Relaxed point defects in Y3BiS6 (P21/m)

Each is one defect in a periodic cell, named by the atoms that it adds and removes. Nearby atoms may have rearranged, and its site needn't be the most stable one. Unless it was free, the lattice is the bulk crystal's, which may come from another functional.

Ti in place of one Y atom (Bi6S36TiY17, atomic moments summing to 0.9 μB), relaxed in HSE06:
60
Lattice="-11.1569 0 0.0016 3.6921 0 -10.7334 0 -12.0394 0" pbc="T T T"
S 2.34 -9.074 -10.08
S 2.286 -5.018 -10.055
S 2.34 -0.96 -10.08
S -3.111 -9.211 -9.881
Y -0.388 -9.029 -9.887
Y -0.389 -1.01 -9.885
S -3.107 -0.833 -9.87
S -3.156 -5.018 -9.797
Y -0.446 -5.02 -9.819
Y -7.219 -11.037 -8.97
Y -7.339 -7.026 -8.944
Y -7.34 -3.009 -8.944
S -0.607 -11.038 -8.028
S -0.713 -7.057 -8.027
S -0.71 -2.982 -8.024
S -5.869 -9.003 -7.745
S -5.915 -5.017 -7.719
S -5.871 -1.032 -7.743
Bi -3.253 -11.037 -7.522
Bi -3.423 -6.996 -7.255
Bi -3.417 -3.023 -7.26
S -8.64 -11.032 -6.621
S -8.688 -7.041 -6.589
S -8.688 -2.984 -6.589
S -2.355 -9.018 -5.757
S -2.356 -1.01 -5.751
S -2.404 -5.013 -5.711
Y -7.376 -9.042 -5.382
Y -7.44 -5.011 -5.408
Y -7.377 -0.979 -5.383
Y -0.056 -11.045 -5.332
Y -0.095 -7.054 -5.345
Y -0.094 -2.999 -5.342
S -5.095 -11.038 -5.033
S -5.153 -7.039 -4.949
S -5.155 -2.995 -4.949
S 1.233 -9.042 -4.168
S 1.182 -5.026 -4.166
S 1.233 -1.006 -4.166
Bi -4.131 -9.088 -3.392
Bi -4.138 -0.949 -3.39
Bi -4.229 -5.016 -3.263
S -1.538 -11.04 -2.98
S -1.548 -7.059 -2.986
S -1.547 -2.981 -2.985
S -6.802 -9.15 -2.67
S -6.86 -5.014 -2.709
S -6.809 -0.879 -2.665
Y -0.076 -9.047 -1.795
Y -0.181 -5.021 -1.806
Y -0.077 -0.993 -1.794
S -4.451 -11.038 -1.016
S -4.366 -7.008 -0.974
S -4.369 -3.028 -0.975
Ti -6.956 -11.03 -0.899
Y -7.092 -7.083 -0.869
Y -7.094 -2.946 -0.861
S -9.58 -11.04 -0.711
S -9.783 -7.008 -0.666
S -9.785 -3.033 -0.666

Ti in place of one Y atom (Bi6S36TiY17, charge -1, atomic moments summing to 1.6 μB), loosely relaxed in HSE06:
60
Lattice="-11.1569 0 0.0016 3.6921 0 -10.7334 0 -12.0394 0" pbc="T T T"
S 2.323 -9.088 -10.058
S 2.292 -5.049 -10.061
S 2.322 -1.015 -10.058
Y -0.387 -9.024 -9.866
Y -0.421 -5.018 -9.897
Y -0.391 -0.987 -9.902
S -3.119 -9.134 -9.79
S -3.132 -5.029 -9.798
S -3.106 -1.02 -9.775
Y -7.254 -11.07 -8.973
Y -7.339 -7.054 -8.928
Y -7.337 -3.053 -8.925
S -0.634 -2.982 -8.05
S -0.623 -11.019 -8.038
S -0.66 -6.986 -8.033
S -5.901 -9.057 -7.735
S -5.935 -5.06 -7.746
S -5.902 -1.06 -7.733
Bi -3.289 -2.57 -7.559
Bi -3.266 -10.69 -7.498
Bi -3.327 -6.787 -7.34
S -8.673 -11.079 -6.613
S -8.695 -7.065 -6.576
S -8.693 -3.028 -6.577
S -2.339 -8.964 -5.759
S -2.297 -5.042 -5.698
S -2.295 -0.968 -5.749
Y -7.408 -9.083 -5.388
Y -7.4 -5.05 -5.385
Y -7.401 -1.022 -5.372
Y -0.094 -11.056 -5.329
Y -0.106 -7.023 -5.319
Y -0.113 -3.005 -5.33
S -5.139 -11.055 -5.001
S -5.148 -7.022 -4.994
S -5.145 -3.02 -4.978
S 1.213 -9.055 -4.158
S 1.21 -5.022 -4.152
S 1.216 -1.021 -4.149
Bi -4.085 -5.05 -3.48
Bi -4.275 -9.141 -3.278
Bi -4.26 -1.037 -3.344
S -1.536 -11.065 -2.969
S -1.539 -3.037 -2.967
S -1.528 -7.062 -2.945
S -6.863 -9.134 -2.682
S -6.818 -5.054 -2.705
S -6.851 -0.91 -2.666
Y -0.1 -9.084 -1.784
Y -0.14 -5.047 -1.795
Y -0.105 -1.005 -1.777
S -4.436 -11.013 -1.007
S -4.359 -7.065 -0.967
S -4.355 -2.986 -0.983
Y -7.082 -7.071 -0.89
Y -7.083 -3.001 -0.924
Ti -7.02 -11.001 -0.823
S -9.677 -11.07 -0.679
S -9.77 -7.05 -0.646
S -9.774 -3.041 -0.65

Mo in place of one Bi atom (Bi5MoS36Y18, charge +3), relaxed in r2SCAN:
60
Lattice="-11.1569 0 0.0016 3.6921 0 -10.7334 0 -12.0394 0" pbc="T T T"
S 2.32 -8.982 -10.089
S 2.318 -4.898 -10.091
S 2.368 -0.906 -9.993
Y -0.391 -9.03 -9.87
S -3.139 -8.952 -9.829
S -3.113 -5.073 -9.775
Y -0.377 -5.095 -9.79
Y -0.333 -0.964 -9.684
S -3.122 -0.757 -9.32
Y -7.265 -10.913 -8.991
Y -7.353 -6.948 -9.03
Y -7.341 -2.972 -8.989
S -0.661 -7.134 -7.992
S -0.658 -3.036 -7.966
S -0.993 -11.04 -7.917
S -5.896 -8.892 -7.8
S -5.853 -4.943 -7.782
S -5.578 -0.713 -7.586
Bi -3.516 -7.507 -7.52
Bi -3.473 -3.51 -7.524
Mo -3.37 -11.669 -7.07
S -8.674 -10.945 -6.662
S -8.617 -6.847 -6.631
S -8.574 -2.856 -6.607
S -2.632 -9.537 -5.944
S -2.251 -5.041 -5.758
S -2.46 -1.068 -5.792
Y -0.043 -10.888 -5.358
Y -7.406 -8.899 -5.447
Y 0.053 -6.837 -5.401
Y -7.299 -4.876 -5.376
Y -0.019 -2.99 -5.33
Y -7.386 -0.867 -5.326
S -5.073 -11.15 -5.147
S -5.041 -7.094 -5.031
S -5.102 -2.991 -4.968
S 1.219 -8.893 -4.192
S 1.167 -0.902 -4.168
S 1.31 -4.89 -4.117
Bi -4.078 -9.262 -3.465
Bi -3.817 -5.226 -3.537
S -1.562 -6.952 -3.112
S -1.596 -10.95 -3.047
S -1.605 -2.947 -2.998
Bi -4.286 -1.277 -3.021
S -6.793 -9.201 -2.79
S -6.749 -5.032 -2.731
S -6.908 -1.024 -2.613
Y -0.138 -8.962 -1.828
Y -0.116 -4.947 -1.814
Y -0.193 -0.913 -1.807
Y -7.038 -7.091 -1.051
S -4.304 -7.039 -0.95
Y -7.141 -3.168 -0.953
S -4.357 -11.121 -0.91
Y -7.096 -11.025 -0.78
S -4.429 -2.89 -0.832
S -9.781 -10.971 -0.726
S -9.765 -6.955 -0.729
S -9.786 -2.901 -0.674

Mo in place of one Bi atom (Bi5MoS36Y18, charge +1, atomic moments summing to 1.8 μB), relaxed in r2SCAN:
60
Lattice="-11.1569 0 0.0016 3.6921 0 -10.7334 0 -12.0394 0" pbc="T T T"
S 2.31 -8.95 -10.068
S 2.337 -4.881 -10.062
S 2.363 -0.907 -9.993
Y -0.402 -9.072 -9.842
S -3.153 -8.985 -9.81
S -3.109 -5.073 -9.781
Y -0.379 -5.096 -9.831
Y -0.362 -1.032 -9.758
S -3.128 -0.883 -9.519
Y -7.289 -10.907 -8.968
Y -7.34 -6.912 -8.99
Y -7.255 -2.92 -8.948
S -0.961 -11.114 -7.952
S -0.675 -7.139 -7.977
S -0.607 -3.102 -7.99
S -5.912 -8.901 -7.759
S -5.859 -4.936 -7.763
S -5.686 -0.76 -7.674
Bi -3.469 -7.451 -7.525
Bi -3.339 -3.322 -7.347
Mo -3.432 -11.549 -7.219
S -8.701 -10.955 -6.644
S -8.662 -6.859 -6.613
S -8.599 -2.866 -6.602
S -2.62 -9.476 -5.96
S -2.389 -1.053 -5.757
S -2.258 -5.043 -5.686
Y -0.147 -10.98 -5.365
Y -7.465 -8.908 -5.432
Y 0.002 -6.84 -5.367
Y -7.334 -4.885 -5.377
Y -0.071 -2.931 -5.333
Y -7.391 -0.875 -5.337
S -5.04 -11.21 -5.147
S -5.081 -7.085 -5.024
S -5.097 -3.067 -5.002
S 1.15 -8.94 -4.208
S 1.27 -4.878 -4.121
S 1.197 -0.9 -4.137
Bi -4.094 -9.263 -3.483
Bi -3.966 -5.225 -3.456
Bi -4.09 -1.241 -3.3
S -1.57 -6.952 -3.059
S -1.597 -10.965 -2.988
S -1.583 -2.918 -2.968
S -6.808 -9.165 -2.795
S -6.779 -5.007 -2.711
S -6.808 -1.031 -2.664
Y -0.155 -8.955 -1.816
Y -0.123 -4.931 -1.791
Y -0.146 -0.915 -1.775
Y -7.046 -7.051 -0.99
S -4.32 -7.077 -0.961
S -4.342 -11.093 -0.911
Y -7.059 -3.067 -0.862
S -4.351 -2.981 -0.889
Y -7.071 -11.062 -0.833
S -9.775 -10.944 -0.699
S -9.776 -6.956 -0.709
S -9.752 -2.916 -0.678

Mo in place of one Bi atom (Bi5MoS36Y18, charge -1, atomic moments summing to 1.7 μB), loosely relaxed in r2SCAN:
60
Lattice="-11.1569 0 0.0016 3.6921 0 -10.7334 0 -12.0394 0" pbc="T T T"
S 2.28 -4.939 -10.06
S 2.238 -8.986 -10.043
S 2.309 -0.928 -10.005
S -3.148 -5.083 -9.855
Y -0.442 -5.073 -9.872
Y -0.51 -9.096 -9.822
S -3.204 -8.996 -9.835
Y -0.41 -1.031 -9.776
S -3.192 -0.992 -9.749
Y -7.334 -10.904 -8.946
Y -7.377 -6.961 -8.937
Y -7.347 -2.978 -8.945
S -0.638 -7.081 -8.007
S -0.654 -3.074 -7.987
S -1.084 -11.19 -7.924
S -5.95 -4.964 -7.774
S -5.858 -0.895 -7.766
S -5.959 -8.929 -7.739
Bi -3.33 -7.189 -7.365
Bi -3.389 -2.976 -7.388
Mo -3.475 -0.1 -7.391
S -8.736 -10.987 -6.616
S -8.742 -6.905 -6.578
S -8.655 -2.895 -6.566
S -2.214 -8.899 -5.666
S -2.259 -5.116 -5.678
S -2.205 -1.077 -5.564
Y -7.484 -8.922 -5.439
Y -7.375 -4.931 -5.393
Y -7.385 -0.902 -5.358
Y -0.206 -11.001 -5.349
Y -0.133 -6.972 -5.292
Y -0.089 -2.978 -5.306
S -4.86 -11.23 -5.235
S -5.108 -7.053 -5.042
S -5.084 -3.022 -5.022
S 1.168 -9.005 -4.125
S 1.233 -4.957 -4.101
S 1.192 -0.926 -4.112
Bi -3.92 -9.187 -3.589
Bi -3.932 -5.174 -3.5
Bi -4.059 -1.128 -3.364
S -1.611 -10.962 -2.926
S -1.578 -6.946 -2.857
S -1.564 -2.985 -2.914
S -6.772 -9.15 -2.845
S -6.781 -5.029 -2.758
S -6.791 -1.002 -2.718
Y -0.151 -0.951 -1.757
Y -0.138 -8.966 -1.747
Y -0.091 -4.968 -1.747
Y -7.042 -7.078 -0.995
S -4.355 -11.102 -0.894
Y -7.069 -10.994 -0.904
S -4.341 -7.097 -0.943
Y -7.056 -3.079 -0.917
S -4.358 -2.995 -0.902
S -9.788 -10.99 -0.664
S -9.771 -6.989 -0.645
S -9.765 -2.926 -0.645

Mo in place of one Bi atom (Bi5MoS36Y18, charge -3, atomic moments summing to 1.6 μB), loosely relaxed in r2SCAN:
60
Lattice="-11.1569 0 0.0016 3.6921 0 -10.7334 0 -12.0394 0" pbc="T T T"
S 2.278 -4.977 -10.069
S 2.237 -9 -10.018
S 2.293 -0.939 -10.042
Y -0.447 -5.023 -9.856
Y -0.502 -9.076 -9.82
S -3.194 -8.949 -9.804
S -3.151 -5 -9.833
S -3.199 -0.959 -9.817
Y -0.436 -1.004 -9.761
Y -7.378 -2.99 -8.96
Y -7.325 -10.932 -8.941
Y -7.369 -6.976 -8.92
S -0.596 -7.05 -7.98
S -0.594 -3.058 -7.983
S -1.09 -11.173 -7.917
S -5.902 -0.96 -7.897
S -5.974 -4.965 -7.797
S -5.969 -8.945 -7.72
Bi -3.224 -7.14 -7.376
Mo -3.483 -0.168 -7.411
Bi -3.403 -2.906 -7.315
S -8.713 -11.024 -6.599
S -8.741 -6.941 -6.557
S -8.64 -2.932 -6.561
S -2.267 -8.88 -5.667
S -2.194 -5.141 -5.612
S -2.157 -1.14 -5.588
S -4.821 -11.525 -5.402
Y -7.463 -8.955 -5.427
Y -7.35 -4.959 -5.389
Y -7.305 -0.95 -5.394
Y -0.239 -11.054 -5.34
Y -0.065 -3.015 -5.307
Y -0.151 -6.999 -5.236
S -5.165 -6.839 -5.071
S -5.062 -3.034 -4.973
S 1.126 -9.061 -4.127
S 1.269 -4.992 -4.083
S 1.236 -0.964 -4.129
Bi -4.367 -9.127 -3.889
Bi -3.95 -5.105 -3.464
Bi -3.913 -1.068 -3.403
S -1.59 -11.072 -2.922
S -1.516 -3.007 -2.893
S -6.959 -9.033 -2.765
S -1.542 -6.936 -2.806
S -6.789 -4.979 -2.731
S -6.74 -0.927 -2.738
Y -0.215 -9.004 -1.762
Y -0.097 -0.965 -1.771
Y -0.06 -5.005 -1.733
S -4.365 -11.061 -0.858
Y -7.059 -10.962 -0.892
Y -7.041 -6.993 -0.93
S -4.354 -7.048 -0.883
Y -7.026 -2.992 -0.925
S -4.334 -2.983 -0.879
S -9.784 -10.979 -0.655
S -9.774 -7.046 -0.624
S -9.742 -2.958 -0.636

Mo in place of one Bi atom (Bi5MoS36Y18, charge -2, atomic moments summing to 2.5 μB), loosely relaxed in r2SCAN:
60
Lattice="-11.1569 0 0.0016 3.6921 0 -10.7334 0 -12.0394 0" pbc="T T T"
S 2.25 -8.992 -10.034
S 2.274 -4.952 -10.038
S 2.29 -0.94 -10.014
Y -0.455 -5.039 -9.86
S -3.211 -0.988 -9.941
Y -0.487 -9.076 -9.819
S -3.184 -8.972 -9.812
S -3.151 -5.037 -9.827
Y -0.436 -1.018 -9.846
Y -7.325 -10.926 -8.939
Y -7.376 -6.965 -8.91
Y -7.349 -2.983 -8.923
S -0.975 -11.158 -8.011
S -0.612 -7.059 -7.991
S -0.629 -3.014 -7.999
S -5.959 -4.973 -7.76
S -5.865 -0.893 -7.772
S -5.954 -8.942 -7.748
Mo -3.435 -0.083 -7.717
Bi -3.298 -7.21 -7.335
Bi -3.334 -2.861 -7.349
S -8.739 -11.001 -6.608
S -8.668 -2.931 -6.551
S -8.713 -6.963 -6.538
S -2.225 -8.94 -5.646
S -2.2 -5.171 -5.646
S -2.219 -1.088 -5.548
Y -0.224 -11.034 -5.379
Y -7.422 -8.988 -5.41
Y -7.366 -4.963 -5.382
Y -7.404 -0.921 -5.352
Y -0.122 -7.01 -5.267
Y -0.131 -3.006 -5.294
S -5.007 -11.105 -5.133
S -5.089 -7.049 -5.033
S -5.09 -2.989 -5.022
S 1.174 -9.062 -4.117
S 1.229 -4.979 -4.087
S 1.173 -0.95 -4.119
Bi -4.012 -9.206 -3.515
Bi -3.86 -5.185 -3.487
Bi -4.072 -1.081 -3.426
S -1.611 -10.991 -2.931
S -1.562 -3.029 -2.871
S -6.808 -9.038 -2.786
S -1.573 -6.961 -2.827
S -6.778 -5.047 -2.763
S -6.844 -0.989 -2.725
Y -0.156 -0.976 -1.751
Y -0.144 -8.992 -1.746
Y -0.074 -4.989 -1.719
Y -7.058 -3.078 -0.965
Y -7.095 -10.959 -0.919
S -4.376 -11.04 -0.944
S -4.331 -7.056 -0.931
Y -7.038 -7.02 -0.929
S -4.353 -3.006 -0.935
S -9.801 -11.002 -0.664
S -9.768 -7.02 -0.619
S -9.768 -2.947 -0.63

Mo in place of one Bi atom (Bi5MoS36Y18, atomic moments summing to 2.6 μB), relaxed in r2SCAN:
60
Lattice="-11.1569 0 0.0016 3.6921 0 -10.7334 0 -12.0394 0" pbc="T T T"
S 2.283 -4.972 -10.095
S 2.35 -0.944 -10.052
S 2.35 -9.035 -10.047
Y -0.322 -1.087 -9.879
Y -0.326 -9.009 -9.844
Y -0.425 -5.055 -9.833
S -3.163 -5.042 -9.774
S -3.068 -9.245 -9.563
S -3.058 -0.882 -9.606
Y -7.223 -11.015 -8.917
Y -7.374 -6.966 -8.94
Y -7.345 -2.982 -8.926
S -0.409 -11.086 -8.05
S -0.674 -7.051 -8.02
S -0.665 -3.047 -8.032
Mo -2.766 -11.106 -7.713
S -5.911 -8.918 -7.728
S -5.914 -4.989 -7.735
S -5.896 -1.025 -7.742
Bi -3.532 -7.256 -7.302
Bi -3.456 -2.95 -7.313
S -8.651 -10.988 -6.593
S -8.693 -6.974 -6.57
S -8.698 -2.976 -6.581
S -2.413 -9.289 -5.958
S -2.358 -0.85 -5.917
S -2.35 -5.011 -5.75
Y -7.412 -8.989 -5.37
Y -0.092 -6.962 -5.38
Y -7.397 -4.971 -5.369
Y -0.11 -2.969 -5.373
Y -7.402 -0.967 -5.382
Y -0.097 -11.005 -5.331
S -5.214 -11.067 -5
S -5.097 -7.075 -4.968
S -5.114 -3.004 -5
S 1.193 -4.969 -4.16
S 1.175 -8.979 -4.148
S 1.193 -0.972 -4.143
Bi -3.881 -5.107 -3.457
Bi -4.189 -1.001 -3.416
Bi -4.227 -9.234 -3.323
S -1.6 -11.007 -2.984
S -1.6 -6.966 -3.016
S -1.591 -2.987 -3.002
S -6.865 -9.05 -2.664
S -6.818 -5.056 -2.699
S -6.84 -1.048 -2.673
Y -0.175 -8.999 -1.795
Y -0.11 -4.977 -1.792
Y -0.162 -0.973 -1.797
S -4.363 -11.043 -0.974
S -4.364 -7.076 -0.951
S -4.354 -3.028 -0.956
Y -7.078 -6.99 -0.875
Y -7.068 -3.089 -0.882
Y -7.095 -11.071 -0.836
S -9.781 -11 -0.701
S -9.781 -7.019 -0.664
S -9.77 -2.957 -0.662

Mo in place of one Bi atom (Bi5MoS36Y18, charge +2, atomic moments summing to 0.9 μB), loosely relaxed in r2SCAN:
60
Lattice="-11.1569 0 0.0016 3.6921 0 -10.7334 0 -12.0394 0" pbc="T T T"
S 2.313 -8.964 -10.081
S 2.334 -4.88 -10.071
S 2.363 -0.903 -9.993
Y -0.394 -9.067 -9.849
S -3.143 -8.984 -9.819
S -3.111 -5.079 -9.759
Y -0.369 -5.104 -9.805
Y -0.352 -1.02 -9.717
S -3.12 -0.806 -9.395
Y -7.27 -10.911 -8.98
Y -7.351 -6.932 -9.017
Y -7.293 -2.929 -8.961
S -0.665 -7.149 -7.981
S -0.65 -3.089 -7.979
S -0.944 -11.103 -7.931
S -5.908 -8.889 -7.782
S -5.849 -4.938 -7.766
S -5.644 -0.739 -7.635
Bi -3.487 -7.495 -7.531
Bi -3.448 -3.476 -7.45
Mo -3.377 -11.626 -7.119
S -8.687 -10.947 -6.655
S -8.633 -6.847 -6.621
S -8.594 -2.862 -6.605
S -2.651 -9.524 -5.972
S -2.265 -5.058 -5.724
S -2.384 -0.983 -5.703
Y -0.083 -10.939 -5.368
Y -7.432 -8.906 -5.442
Y 0.034 -6.827 -5.383
Y -7.318 -4.876 -5.363
Y -0.052 -2.94 -5.34
Y -7.393 -0.87 -5.337
S -5.062 -11.219 -5.125
S -5.066 -7.108 -5.024
S -5.095 -3.055 -4.99
S 1.185 -8.91 -4.203
S 1.288 -4.866 -4.121
S 1.194 -0.899 -4.144
Bi -3.891 -5.256 -3.501
Bi -4.112 -9.304 -3.448
Bi -4.189 -1.292 -3.167
S -1.56 -6.945 -3.082
S -1.595 -10.956 -3.026
S -1.591 -2.933 -2.98
S -6.812 -9.194 -2.784
S -6.768 -5.034 -2.707
S -6.853 -1.045 -2.637
Y -0.146 -8.955 -1.825
Y -0.115 -4.934 -1.801
Y -0.17 -0.913 -1.791
Y -7.042 -7.086 -1.012
S -4.313 -7.07 -0.955
S -4.352 -11.113 -0.915
Y -7.097 -3.13 -0.912
S -4.39 -2.954 -0.863
Y -7.085 -11.064 -0.797
S -9.777 -10.954 -0.719
S -9.767 -6.955 -0.721
S -9.763 -2.903 -0.67

Mo in place of one Bi atom (Bi5MoS36Y18, charge +4, atomic moments summing to 0.7 μB), loosely relaxed in r2SCAN:
60
Lattice="-11.1569 0 0.0016 3.6921 0 -10.7334 0 -12.0394 0" pbc="T T T"
S 2.311 -8.997 -10.103
S 2.271 -4.97 -10.139
S 2.385 -0.914 -9.973
Y -0.396 -9.022 -9.882
S -3.133 -8.957 -9.827
S -3.147 -5.062 -9.794
Y -0.421 -5.1 -9.802
Y -0.263 -0.99 -9.672
S -3.259 -0.574 -9.126
Y -7.271 -10.869 -9.009
Y -7.349 -6.979 -9.043
Y -7.443 -3.081 -9.032
S -0.673 -7.13 -8.005
S -0.691 -3.039 -7.974
S -0.978 -11.051 -7.911
S -5.884 -8.89 -7.807
S -5.872 -4.949 -7.798
S -5.343 -0.583 -7.67
Bi -3.492 -7.482 -7.533
Bi -3.48 -3.527 -7.476
Mo -3.281 -11.567 -6.94
S -8.619 -11.011 -6.651
S -8.627 -6.881 -6.653
S -8.573 -2.843 -6.615
S -2.551 -9.454 -5.874
S -2.27 -5.055 -5.758
S -2.389 -1.024 -5.688
Y -7.39 -8.92 -5.46
Y 0.051 -6.88 -5.417
Y -7.319 -4.898 -5.412
Y -0.013 -10.929 -5.329
Y -0.031 -3.004 -5.336
Y -7.402 -0.913 -5.254
S -5.064 -11.131 -5.143
S -5.027 -7.116 -5.042
S -5.133 -2.963 -4.984
S 1.237 -8.919 -4.194
S 1.297 -4.913 -4.142
S 1.19 -0.945 -4.139
Bi -3.83 -5.261 -3.519
Bi -4.063 -9.204 -3.446
S -1.586 -6.981 -3.135
S -1.585 -10.966 -3.014
S -1.626 -2.962 -2.991
Bi -4.265 -1.29 -3.018
S -6.783 -9.193 -2.798
S -6.743 -5.103 -2.783
S -6.904 -1.026 -2.581
Y -0.13 -8.975 -1.836
Y -0.121 -4.974 -1.847
Y -0.193 -0.936 -1.799
Y -7.18 -3.244 -1.052
Y -7.057 -7.107 -1.038
S -4.315 -7.045 -0.982
S -4.385 -11.163 -0.852
Y -7.115 -10.981 -0.827
S -4.486 -2.881 -0.814
S -9.786 -10.992 -0.721
S -9.77 -6.961 -0.744
S -9.799 -2.929 -0.649

Mo in place of one Bi atom (Bi5MoS36Y18, charge +4, atomic moments summing to 0.6 μB), loosely relaxed in HSE06:
60
Lattice="-11.1569 0 0.0016 3.6921 0 -10.7334 0 -12.0394 0" pbc="T T T"
S 2.318 -8.984 -10.102
S 2.265 -4.964 -10.134
S 2.392 -0.91 -9.975
Y -0.398 -9.025 -9.89
S -3.13 -8.946 -9.835
S -3.142 -5.059 -9.785
Y -0.423 -5.106 -9.791
Y -0.26 -0.983 -9.654
S -3.269 -0.558 -9.105
Y -7.273 -10.862 -9.015
Y -7.348 -6.961 -9.045
Y -7.445 -3.08 -9.037
S -0.678 -7.139 -8.006
S -0.694 -3.041 -7.967
S -0.991 -11.049 -7.906
S -5.899 -8.874 -7.805
S -5.873 -4.938 -7.781
S -5.325 -0.566 -7.68
Bi -3.477 -7.533 -7.544
Bi -3.475 -3.572 -7.488
Mo -3.279 -11.57 -6.927
S -8.608 -11.006 -6.645
S -8.613 -6.869 -6.645
S -8.564 -2.842 -6.61
S -2.568 -9.47 -5.88
S -2.264 -5.065 -5.761
S -2.422 -1.019 -5.711
Y -7.393 -8.917 -5.46
Y 0.066 -6.872 -5.422
Y -7.317 -4.886 -5.403
Y -0.008 -10.92 -5.336
Y -0.014 -3.006 -5.331
Y -7.405 -0.911 -5.25
S -5.068 -11.125 -5.166
S -5.017 -7.136 -5.028
S -5.139 -2.96 -4.967
S 1.235 -8.909 -4.203
S 1.188 -0.938 -4.155
S 1.302 -4.914 -4.14
Bi -4.094 -9.236 -3.464
Bi -3.82 -5.297 -3.531
S -1.569 -6.962 -3.144
S -1.569 -10.961 -3.039
S -1.603 -2.958 -3.005
Bi -4.295 -1.337 -2.996
S -6.779 -9.2 -2.795
S -6.733 -5.101 -2.778
S -6.906 -1.03 -2.573
Y -0.137 -8.976 -1.845
Y -0.119 -4.96 -1.837
Y -0.194 -0.926 -1.814
Y -7.054 -7.101 -1.047
S -4.321 -7.038 -0.971
Y -7.184 -3.253 -1.05
S -4.397 -11.17 -0.835
Y -7.112 -10.985 -0.815
S -4.499 -2.871 -0.797
S -9.788 -10.982 -0.726
S -9.774 -6.964 -0.749
S -9.8 -2.915 -0.653

Mo in place of one Bi atom (Bi5MoS36Y18, charge +3), relaxed in HSE06:
60
Lattice="-11.1569 0 0.0016 3.6921 0 -10.7334 0 -12.0394 0" pbc="T T T"
S 2.322 -8.968 -10.09
S 2.322 -4.882 -10.082
S 2.368 -0.895 -9.996
Y -0.394 -9.024 -9.873
S -3.135 -8.948 -9.836
S -3.103 -5.065 -9.776
Y -0.37 -5.111 -9.777
Y -0.346 -0.956 -9.665
S -3.131 -0.742 -9.311
Y -7.271 -10.901 -8.998
Y -7.352 -6.932 -9.033
Y -7.33 -2.95 -8.986
S -0.663 -7.144 -7.983
S -0.662 -3.045 -7.961
S -1.021 -11.045 -7.906
S -5.908 -8.877 -7.8
S -5.856 -4.932 -7.767
S -5.589 -0.694 -7.595
Bi -3.501 -7.571 -7.53
Bi -3.455 -3.566 -7.539
Mo -3.388 -11.677 -7.065
S -8.669 -10.933 -6.658
S -8.602 -6.837 -6.623
S -8.562 -2.853 -6.601
S -2.652 -9.569 -5.948
S -2.241 -5.052 -5.76
S -2.515 -1.069 -5.82
Y -0.032 -10.876 -5.359
Y -7.402 -8.895 -5.449
Y 0.073 -6.829 -5.399
Y -7.294 -4.865 -5.366
Y 0.005 -2.993 -5.325
Y -7.382 -0.857 -5.335
S -5.085 -11.139 -5.177
S -5.031 -7.115 -5.019
S -5.096 -2.996 -4.947
S 1.224 -8.884 -4.194
S 1.167 -0.894 -4.187
S 1.318 -4.889 -4.113
Bi -3.809 -5.261 -3.558
Bi -4.112 -9.289 -3.471
S -1.572 -10.937 -3.062
S -1.548 -6.938 -3.123
S -1.584 -2.94 -3.014
Bi -4.312 -1.333 -2.994
S -6.789 -9.21 -2.788
S -6.737 -5.032 -2.723
S -6.909 -1.026 -2.613
Y -0.14 -8.953 -1.83
Y -0.118 -4.935 -1.809
Y -0.193 -0.903 -1.82
Y -7.032 -7.091 -1.058
Y -7.151 -3.169 -0.956
S -4.364 -11.117 -0.888
S -4.307 -7.035 -0.944
Y -7.092 -11.034 -0.77
S -4.446 -2.884 -0.814
S -9.786 -10.961 -0.731
S -9.763 -6.947 -0.732
S -9.789 -2.89 -0.678

Mo in place of one Bi atom (Bi5MoS36Y18, charge +2, atomic moments summing to 0.9 μB), relaxed in HSE06:
60
Lattice="-11.1569 0 0.0016 3.6921 0 -10.7334 0 -12.0394 0" pbc="T T T"
S 2.319 -8.951 -10.08
S 2.335 -4.87 -10.065
S 2.366 -0.897 -9.993
Y -0.393 -9.069 -9.849
S -3.138 -8.974 -9.827
S -3.105 -5.076 -9.759
Y -0.368 -5.11 -9.806
Y -0.361 -1.015 -9.706
S -3.124 -0.799 -9.386
Y -7.272 -10.903 -8.984
Y -7.348 -6.916 -9.017
Y -7.286 -2.919 -8.962
S -0.671 -7.153 -7.981
S -0.652 -3.1 -7.978
S -0.974 -11.108 -7.929
S -5.923 -8.878 -7.777
S -5.855 -4.925 -7.752
S -5.631 -0.718 -7.631
Bi -3.473 -7.559 -7.546
Bi -3.426 -3.531 -7.47
Mo -3.38 -11.652 -7.107
S -8.679 -10.936 -6.649
S -8.624 -6.835 -6.614
S -8.585 -2.852 -6.602
S -2.674 -9.558 -5.983
S -2.258 -5.064 -5.721
S -2.396 -0.978 -5.707
Y -0.085 -10.935 -5.373
Y -7.436 -8.895 -5.438
Y 0.046 -6.815 -5.384
Y -7.321 -4.861 -5.358
Y -0.042 -2.927 -5.336
Y -7.389 -0.86 -5.34
S -5.055 -11.229 -5.133
S -5.057 -7.127 -5.012
S -5.088 -3.068 -4.979
S 1.181 -8.903 -4.212
S 1.197 -0.887 -4.155
S 1.287 -4.854 -4.125
Bi -4.143 -9.33 -3.45
Bi -3.896 -5.288 -3.517
Bi -4.219 -1.342 -3.152
S -1.545 -6.926 -3.092
S -1.579 -10.944 -3.038
S -1.573 -2.924 -2.988
S -6.807 -9.202 -2.78
S -6.762 -5.032 -2.705
S -6.854 -1.051 -2.635
Y -0.149 -8.947 -1.831
Y -0.114 -4.921 -1.798
Y -0.172 -0.901 -1.8
Y -7.038 -7.08 -1.022
S -4.359 -11.112 -0.905
S -4.318 -7.071 -0.947
Y -7.102 -3.132 -0.908
S -4.4 -2.944 -0.858
Y -7.082 -11.073 -0.789
S -9.779 -10.942 -0.72
S -9.766 -6.949 -0.722
S -9.765 -2.891 -0.673
